Relaxed surfaces of Ti2Ge (P-62m)

Miller indices refer to the conventional cell with roughly a = 7.0 Å, c = 3.5 Å. A slab's termination, or an adsorbate's site, needn't be the most stable one. Unless it was free, the lattice is the bulk crystal's, which may come from another functional.

A (11-21) slab (9 Ge and 18 Ti atoms), relaxed in RPBE with the first 14 atoms held:
27
Lattice="7.8681 0 0 -1.5249 7.7189 0 0 0 20.9438" pbc="T T F"
Ge 0 0 5.895
Ti 4.773 5.808 6.326
Ti 2.43 0.565 6.657
Ti 0.084 2.494 6.657
Ti 2.879 3.504 6.857
Ti 5.438 0.804 7.245
Ge 5.585 3.512 7.203
Ti -0.265 5.491 7.245
Ge 2.363 6.16 7.203
Ge 1.606 1.954 8.598
Ti 6.335 7.709 8.643
Ti 4.473 5.443 9.084
Ti 4.032 2.425 9.199
Ti 1.598 4.426 9.199
Ti 6.934 2.75 9.568
Ti 1.354 7.336 9.568
Ge 5.535 0.327 9.835
Ge -0.752 5.494 9.835
Ti 1.472 1.791 11.187
Ge 3.11 3.785 11.389
Ti 6.062 7.376 11.478
Ti 5.596 4.405 11.688
Ti 3.237 6.343 11.688
Ti 4.451 1.482 11.874
Ti 0.591 4.654 11.874
Ge 7.037 2.32 12.355
Ge 0.913 7.353 12.355

A (11-21) slab (9 Ge and 18 Ti atoms), relaxed in RPBE with the first 15 atoms held:
27
Lattice="7.8681 0 0 -1.5249 7.7189 0 0 0 20.9438" pbc="T T F"
Ge 7.05 2.334 6.066
Ge 0.924 7.369 6.066
Ti 4.463 1.498 6.553
Ti 0.605 4.668 6.553
Ti 5.608 4.415 6.755
Ti 3.244 6.357 6.755
Ti 6.072 7.389 6.957
Ge 3.121 3.798 7.061
Ti 1.482 1.803 7.248
Ge 5.54 0.359 8.598
Ge -0.722 5.505 8.598
Ti 6.954 2.741 8.841
Ti 1.342 7.353 8.841
Ti 4.032 2.425 9.245
Ti 1.598 4.426 9.245
Ti 4.462 5.43 9.375
Ge 1.57 1.91 9.783
Ti 6.299 7.666 9.936
Ti 5.409 0.79 11.218
Ge 5.575 3.498 11.248
Ti -0.273 5.459 11.218
Ge 2.351 6.147 11.248
Ti 2.86 3.48 11.562
Ti 2.395 0.552 11.769
Ti 0.077 2.457 11.769
Ti 4.764 5.797 12.133
Ge 6.33 7.703 12.642

A (11-21) slab with Cl added as an adsorbate (1 Cl, 9 Ge and 18 Ti atoms), relaxed in RPBE with the first 14 atoms held:
28
Lattice="7.8681 0 0 -1.5249 7.7189 0 0 0 20.9438" pbc="T T F"
Ge 0 0 5.895
Ti 4.773 5.808 6.326
Ti 2.43 0.565 6.657
Ti 0.084 2.494 6.657
Ti 2.879 3.504 6.857
Ti 5.438 0.804 7.245
Ge 5.585 3.512 7.203
Ti -0.265 5.491 7.245
Ge 2.363 6.16 7.203
Ge 1.606 1.954 8.598
Ti 6.335 7.709 8.643
Ti 4.473 5.443 9.084
Ti 4.032 2.425 9.199
Ti 1.598 4.426 9.199
Ti 6.946 2.743 9.558
Ti 1.345 7.345 9.558
Ge 5.533 0.305 9.847
Ge -0.773 5.487 9.847
Ti 1.504 1.83 11.185
Ge 3.139 3.82 11.318
Ti 6.077 7.396 11.451
Ti 5.614 4.391 11.768
Ti 3.219 6.358 11.768
Ti 4.457 1.51 11.859
Ti 0.617 4.665 11.859
Ge 7.071 2.336 12.337
Ge 0.921 7.389 12.337
Cl 5.049 6.145 13.44

A (11-21) slab with Cl added as an adsorbate (1 Cl, 9 Ge and 18 Ti atoms), relaxed in RPBE with the first 15 atoms held:
28
Lattice="7.8681 0 0 -1.5249 7.7189 0 0 0 20.9438" pbc="T T F"
Ge 7.05 2.334 6.066
Ge 0.924 7.369 6.066
Ti 4.463 1.498 6.553
Ti 0.605 4.668 6.553
Ti 5.608 4.415 6.755
Ti 3.244 6.357 6.755
Ti 6.072 7.389 6.957
Ge 3.121 3.798 7.061
Ti 1.482 1.803 7.248
Ge 5.54 0.359 8.598
Ge -0.722 5.505 8.598
Ti 6.954 2.741 8.841
Ti 1.342 7.353 8.841
Ti 4.032 2.425 9.245
Ti 1.598 4.426 9.245
Ti 4.466 5.434 9.363
Ge 1.577 1.92 9.809
Ti 6.305 7.672 9.882
Ti 5.451 0.774 11.204
Ge 5.597 3.473 11.243
Ti -0.298 5.498 11.204
Ge 2.322 6.164 11.243
Ti 2.907 3.538 11.571
Ti 2.4 0.543 11.811
Ti 0.068 2.46 11.812
Ti 4.72 5.743 12.134
Ge 6.274 7.635 12.544
Cl 2.019 2.454 13.568

A (11-21) slab with OH added as an adsorbate (9 Ge, 1 H, 1 O and 18 Ti atoms), relaxed in RPBE with the first 14 atoms held:
29
Lattice="7.8681 0 0 -1.5249 7.7189 0 0 0 20.9438" pbc="T T F"
Ge 0 0 5.895
Ti 4.773 5.808 6.326
Ti 2.43 0.565 6.657
Ti 0.084 2.494 6.657
Ti 2.879 3.504 6.857
Ti 5.438 0.804 7.245
Ge 5.585 3.512 7.203
Ti -0.265 5.491 7.245
Ge 2.363 6.16 7.203
Ge 1.606 1.954 8.598
Ti 6.335 7.709 8.643
Ti 4.473 5.443 9.084
Ti 4.032 2.425 9.199
Ti 1.598 4.426 9.199
Ti 6.947 2.739 9.561
Ti 1.34 7.345 9.562
Ge 5.531 0.306 9.844
Ge -0.772 5.485 9.844
Ti 1.501 1.827 11.187
Ge 3.137 3.818 11.317
Ti 6.064 7.38 11.45
Ti 4.444 1.508 11.848
Ti 5.609 4.431 11.778
Ti 0.619 4.652 11.847
Ti 3.26 6.361 11.778
Ge 7.053 2.337 12.345
Ge 0.926 7.373 12.344
O 5.021 6.111 12.896
H 5.152 6.272 13.844

A (11-21) slab with OH added as an adsorbate (9 Ge, 1 H, 1 O and 18 Ti atoms), relaxed in RPBE with the first 15 atoms held:
29
Lattice="7.8681 0 0 -1.5249 7.7189 0 0 0 20.9438" pbc="T T F"
Ge 7.05 2.334 6.066
Ge 0.924 7.369 6.066
Ti 4.463 1.498 6.553
Ti 0.605 4.668 6.553
Ti 5.608 4.415 6.755
Ti 3.244 6.357 6.755
Ti 6.072 7.389 6.957
Ge 3.121 3.798 7.061
Ti 1.482 1.803 7.248
Ge 5.54 0.359 8.598
Ge -0.722 5.505 8.598
Ti 6.954 2.741 8.841
Ti 1.342 7.353 8.841
Ti 4.032 2.425 9.245
Ti 1.598 4.426 9.245
Ti 4.465 5.432 9.367
Ge 1.577 1.92 9.778
Ti 6.304 7.671 9.903
Ti 5.445 0.769 11.211
Ti -0.301 5.491 11.21
Ge 5.603 3.466 11.27
Ge 2.314 6.168 11.27
Ti 2.92 3.553 11.569
Ti 2.398 0.575 11.783
Ti 0.1 2.464 11.784
Ti 4.725 5.751 12.126
Ge 6.276 7.637 12.571
O 1.952 2.375 12.96
H 1.967 2.394 13.931
